Relaxed structures from a DFT study of these cases:
- H2 adsorbed on amorphous Ta2O5 with 4.7 OH per nm², carrying the product of O-H* + Ru(tmm)(CO)3 → O-Ru(CO)3(tmm·H)*
- the reaction Ru(CO)3(tmm·H)* + H2 → RuH(CO)3(tmm·H)* + H* (with that H on an atom that held the fragment, and then RuC7H8O3 leaves to the gas) on amorphous Ta2O5 with 4.7 OH per nm², carrying the product of O-H* + Ru(tmm)(CO)3 → O-Ru(CO)3(tmm·H)*
- the reaction Ru(CO)3(tmm·H)* + H2 → Ru(CO)2(tmm·H)(H2)* + CO on amorphous Ta2O5 with 4.7 OH per nm², carrying the product of O-H* + Ru(tmm)(CO)3 → O-Ru(CO)3(tmm·H)*
- the reaction Ru(CO)3(tmm·H)* + H2 → RuH(CO)3* + tmm·H2 on amorphous Ta2O5 with 4.7 OH per nm², carrying the product of O-H* + Ru(tmm)(CO)3 → O-Ru(CO)3(tmm·H)*

They can include metastable forms and reference structures, such as a clean host or a free molecule. Learned potentials proposed many of the starting structures, and made any amorphous part.

A slab (6 C, 20 H, 68 O, 1 Ru and 24 Ta atoms), relaxed in r2SCAN+rVV10 with the first 49 atoms held:
119
Lattice="11.1278 0 0 -0.443 11.4116 0 0 0 30" pbc="T T F"
H 3.724 9.519 6
H 2.882 7.387 6.176
O 2.842 9.295 6.318
O 2.924 6.495 6.567
H 0.595 9.244 6.573
H 1.854 0.684 7.546
O 0.745 9.534 7.479
H 6.773 5.905 7.679
O 9.882 7.999 7.74
O 7.698 6.181 7.752
O 4.599 10.292 7.785
O 2.536 0.328 8.125
O 4.84 5.154 8.054
Ta 2.679 9.712 8.248
Ta 3.183 6.081 8.387
O 7.596 0.341 8.471
O 9.711 10.951 8.577
H 5.228 4.592 8.747
O 1.61 5.16 8.701
O 10.525 2.332 8.774
O 10.202 5.142 8.752
Ta 9.133 6.652 8.841
O 3.209 7.957 8.753
Ta 5.841 0.005 9.033
O 1.934 2.64 8.963
Ta 10.502 9.309 9.037
O 4.866 1.625 9.154
Ta 9.224 1.087 9.33
Ta 0.372 3.85 9.551
O 7.918 2.576 9.663
O 1.227 9.526 9.707
Ta 3.028 1.444 9.814
O 8.508 8.423 9.819
O 3.427 10.754 9.916
O -0.254 7.551 10.128
O 3.652 5.792 10.381
O 8.093 5.994 10.474
O 5.946 4.169 10.618
O 5.814 10.594 10.649
Ta 7.89 4.029 10.814
O 9.86 3.814 10.904
O 9.649 0.663 11.041
O 5.704 8.032 10.97
O 10.435 9.963 11.014
O 1.763 1.004 11.234
O 3.557 2.826 11.165
O 1.224 3.877 11.188
Ta 7.494 7.897 11.373
O 2.809 8.551 11.393
Ta 0.81 8.428 11.541
Ta 4.325 4.611 11.552
Ta 4.384 9.505 11.608
Ta -0.209 11.401 12.217
O 1.215 6.761 12.4
O 7.697 9.382 12.479
O 3.801 11.212 12.504
O -0.029 2.024 12.569
O 8.016 3.504 12.586
Ta 1.96 2.717 12.717
O 10.194 8.09 12.692
O 0.974 9.972 12.743
O 2.912 4.605 12.946
O 5.363 5.505 12.897
Ta 10.046 3.586 12.967
O 9.973 5.421 12.992
O 7.685 6.795 12.992
O 4.809 8.977 13.341
O 3.591 2.307 13.677
O 9.685 11.135 13.687
O 1.664 0.872 13.777
O 0.797 3.915 13.85
Ta 1.735 5.845 14.013
Ta 3.542 0.401 14.077
Ta 9.635 7.02 14.059
O 3.053 7.155 14.228
Ta 8.176 10.184 14.196
O 6.634 11.273 14.176
Ta 6.481 5.945 14.33
O 9.413 3.159 14.749
O 0.135 6.687 14.914
O 8.629 8.464 14.938
O 2.92 10.085 15.005
Ta 4 8.538 15.144
O 8.332 5.675 15.157
O 6.298 4.268 15.263
O 5.644 7.225 15.285
H 0.246 10.347 15.296
O 4.878 0.793 15.451
O 2.314 5.284 15.826
Ta 8.035 3.769 15.867
Ta 6.608 0.317 16.055
O 5.434 9.667 16.129
O 7.975 10.732 16.128
H 1.243 1.089 16.266
O 7.437 2.017 16.291
H 1.854 4.578 16.288
H 0.184 8.833 16.326
C 0.157 9.917 16.286
H 6.13 9.079 16.446
H 2.946 6.91 16.759
O 3.289 7.823 16.768
H 10.091 0.818 17.074
H 2.659 0.532 17.172
C 1.569 0.637 17.206
C 0.561 10.67 17.393
O 8.643 4.265 17.589
Ru 9.459 10.436 17.632
C 9.292 8.603 17.746
H 9.908 0.9 17.842
H 8.84 5.175 17.832
O 6.304 0.14 17.948
O 9.194 7.466 17.863
H 1.335 1.301 18.04
H 5.421 10.814 18.375
C 0.251 10.196 18.7
H 0.374 9.142 18.92
C 8.368 10.622 19.169
H 0.461 10.853 19.536
O 7.853 10.648 20.19

A slab (12 H, 66 O and 24 Ta atoms), relaxed in r2SCAN+rVV10 with the first 49 atoms held:
102
Lattice="11.1278 0 0 -0.443 11.4116 0 0 0 30" pbc="T T F"
H 3.724 9.519 6
H 2.882 7.387 6.176
O 2.842 9.295 6.318
O 2.924 6.495 6.567
H 0.595 9.244 6.573
H 1.854 0.684 7.546
O 0.745 9.534 7.479
H 6.773 5.905 7.679
O 9.882 7.999 7.74
O 7.698 6.181 7.752
O 4.599 10.292 7.785
O 2.536 0.328 8.125
O 4.84 5.154 8.054
Ta 2.679 9.712 8.248
Ta 3.183 6.081 8.387
O 7.596 0.341 8.471
O 9.711 10.951 8.577
H 5.228 4.592 8.747
O 1.61 5.16 8.701
O 10.525 2.332 8.774
O 10.202 5.142 8.752
Ta 9.133 6.652 8.841
O 3.209 7.957 8.753
Ta 5.841 0.005 9.033
O 1.934 2.64 8.963
Ta 10.502 9.309 9.037
O 4.866 1.625 9.154
Ta 9.224 1.087 9.33
Ta 0.372 3.85 9.551
O 7.918 2.576 9.663
O 1.227 9.526 9.707
Ta 3.028 1.444 9.814
O 8.508 8.423 9.819
O 3.427 10.754 9.916
O -0.254 7.551 10.128
O 3.652 5.792 10.381
O 8.093 5.994 10.474
O 5.946 4.169 10.618
O 5.814 10.594 10.649
Ta 7.89 4.029 10.814
O 9.86 3.814 10.904
O 9.649 0.663 11.041
O 5.704 8.032 10.97
O 10.435 9.963 11.014
O 1.763 1.004 11.234
O 3.557 2.826 11.165
O 1.224 3.877 11.188
Ta 7.494 7.897 11.373
O 2.809 8.551 11.393
Ta 0.812 8.425 11.544
Ta 4.327 4.613 11.552
Ta 4.377 9.514 11.612
Ta -0.206 11.403 12.217
O 1.217 6.753 12.396
O 7.703 9.408 12.468
O 3.765 11.206 12.513
O -0.041 2.03 12.562
O 8.009 3.507 12.584
Ta 1.953 2.717 12.716
O 10.206 8.1 12.718
O 0.994 9.982 12.724
O 2.919 4.598 12.944
O 5.372 5.518 12.888
Ta 10.041 3.593 12.972
O 9.954 5.433 12.997
O 7.695 6.827 13.002
O 4.823 9 13.342
O 3.568 2.287 13.686
O 9.699 11.11 13.692
O 1.627 0.871 13.769
O 0.792 3.924 13.841
Ta 1.747 5.84 14.016
Ta 3.474 0.374 14.082
Ta 9.653 7.022 14.085
O 3.051 7.174 14.211
Ta 8.193 10.16 14.162
Ta 6.484 5.959 14.328
O 6.7 11.305 14.255
O 9.393 3.175 14.746
O 0.152 6.658 14.918
O 8.656 8.491 14.971
O 2.899 10.071 15.016
Ta 3.994 8.534 15.145
O 8.33 5.693 15.169
O 6.29 4.293 15.265
O 5.658 7.251 15.272
O 4.822 0.793 15.469
O 2.391 5.253 15.789
Ta 8.023 3.774 15.875
Ta 6.524 0.352 16.078
O 5.422 9.693 16.127
H 2.053 4.474 16.236
O 7.997 10.761 16.177
O 7.364 2.042 16.269
H 6.097 9.099 16.475
H 3.011 6.872 16.774
O 3.347 7.788 16.768
H 8.418 10.347 16.933
O 8.609 4.237 17.605
H 8.872 5.106 17.917
O 6.333 0.143 17.971
H 5.469 10.827 18.432

A molecule (7 C, 8 H, 3 O and 1 Ru atoms), relaxed in r2SCAN+rVV10:
19
pbc="F F F"
H -0.073 2.694 0.067
Ru -0.478 -0.743 0.512
C 0.404 -0.26 -1.526
C 0.682 0.798 -0.631
C 1.412 0.518 0.546
C 0.109 2.166 -0.867
H -0.253 -0.062 -2.363
H 1.135 -1.042 -1.684
H 1.519 1.306 1.28
H 2.212 -0.211 0.527
H 0.84 2.74 -1.445
H -0.816 2.124 -1.44
C 0.623 -2.367 0.583
O 1.229 -3.333 0.648
C -2.069 -1.59 -0.075
O -3.043 -2.059 -0.449
C -0.881 -0.677 2.364
O -1.129 -0.59 3.477
H -1.424 0.588 0.475
